Relaxed crystal structures

PtGeSe (Pca21), relaxed in PBE:
{"group": "Pca2_1", "cell": {"a": 6.103, "b": 6.152, "c": 6.077}, "sites": [["Pt", "4a", -0.0084, 0.259, 0], ["Ge", "4a", 0.119, 0.6248, 0.1221], ["Se", "4a", 0.1169, 0.1366, 0.3877]]}

TiPtGe (F-43m), relaxed in PBE:
{"group": "F-43m", "cell": {"a": 5.989}, "sites": [["Ti", "4b", 0.5, 0.5, 0.5], ["Pt", "4c", 0.25, 0.25, 0.25], ["Ge", "4a", 0, 0, 0]]}

Ru2HfGe (Fm-3m), relaxed in PBE:
{"group": "Fm-3m", "cell": {"a": 6.261}, "sites": [["Hf", "4b", 0.5, 0.5, 0.5], ["Ru", "8c", 0.25, 0.25, 0.25], ["Ge", "4a", 0, 0, 0]]}

LiYPtGe (F-43m), relaxed in PBE:
{"group": "F-43m", "cell": {"a": 6.541}, "sites": [["Y", "4b", 0.5, 0.5, 0.5], ["Pt", "4c", 0.25, 0.25, 0.25], ["Ge", "4a", 0, 0, 0], ["Li", "4d", 0.75, 0.75, 0.75]]}

LiYPtGe (F-43m), relaxed in PBE:
{"group": "F-43m", "cell": {"a": 6.705}, "sites": [["Pt", "4b", 0.5, 0.5, 0.5], ["Y", "4c", 0.25, 0.25, 0.25], ["Ge", "4a", 0, 0, 0], ["Li", "4d", 0.75, 0.75, 0.75]]}

Y2GeI2 (R-3m), relaxed in PBE:
{"group": "R-3m", "cell": {"a": 4.241, "c": 34.648}, "sites": [["Ge", "3a", 0, 0, 0], ["Y", "6c", 0, 0, 0.3783], ["I", "6c", 0, 0, 0.2305]]}

ReGa2Ge (P21/c), relaxed in PBE:
{"group": "P2_1/n", "cell": {"a": 6.63, "b": 6.641, "c": 6.807, "beta": 87.75}, "sites": [["Re", "4e", 0.341, 0.3412, 0.0077], ["Ga", "2c", 0, 0.5, 0], ["Ga", "2b", 0.5, 0, 0], ["Ge", "4e", 0.1543, 0.1549, 0.272], ["Ga", "4e", 0.1585, 0.1578, 0.7393]]}
